Relaxed point defects in AlGaAs2 (R3m)

Each is one defect in a periodic cell, named by the atoms that it adds and removes. Nearby atoms may have rearranged, and its site needn't be the most stable one. Unless it was free, the lattice is the bulk crystal's, which may come from another functional.

Ge in place of one Al atom (Al11As24Ga12Ge, charge -1), loosely relaxed in r2SCAN:
48
Lattice="-8.024 2.3163 -6.5501 -2.006 -8.1072 -6.5501 -10.0301 1.1582 6.5501" pbc="T T T"
As -10.045 -5.801 -10.553
Ga -10.019 -3.481 -9.726
As -4.1 -6.975 -7.431
As -14.033 -3.505 -7.37
As -6.009 -3.467 -7.369
As -10.016 -3.46 -7.289
As -8.037 0.207 -7.298
Al -16.033 -4.677 -6.565
Al -7.991 -4.637 -6.571
Al -14.037 -1.188 -6.564
Al -9.94 -1.109 -6.585
Al -6.126 -1.127 -6.602
Al -12.022 -4.641 -6.548
As -12.043 -4.662 -4.097
As -4.012 -4.661 -4.08
As -16.053 -4.648 -4.109
As -8.009 -4.644 -4.116
As -18.057 -1.168 -4.091
As -14.045 -1.178 -4.108
As -10.028 -1.172 -4.112
As -6.021 -1.173 -4.121
As -12.043 2.294 -4.102
Ga -14.054 -5.845 -3.317
Ga -10.015 -5.821 -3.322
Ga -6.018 -5.806 -3.277
Ga -16.056 -2.326 -3.272
Ga -12.03 -2.329 -3.302
Ga -8.018 -2.319 -3.273
Ga -4.022 -2.33 -3.281
Ga -14.051 1.147 -3.276
Ga -10.051 1.123 -3.265
Ga -6.011 1.131 -3.277
As -9.921 -5.772 -0.888
As -12.026 -2.328 -0.856
As -4.012 -2.366 -0.816
As -7.999 -2.308 -0.819
As -14.069 1.115 -0.815
As -10.036 1.145 -0.811
As -6.023 1.149 -0.812
Al -14.036 -3.5 -0.015
Al -10.009 -3.473 -0.018
Al -4.034 -0.055 -0.01
Al -12.051 -0.029 -0.027
Al -8.023 -0.005 -0.006
Ge -12.026 -5.619 0.441
As -12.033 -0.051 2.426
As -8.045 -0.034 2.444
Ga -10.038 -1.19 3.385
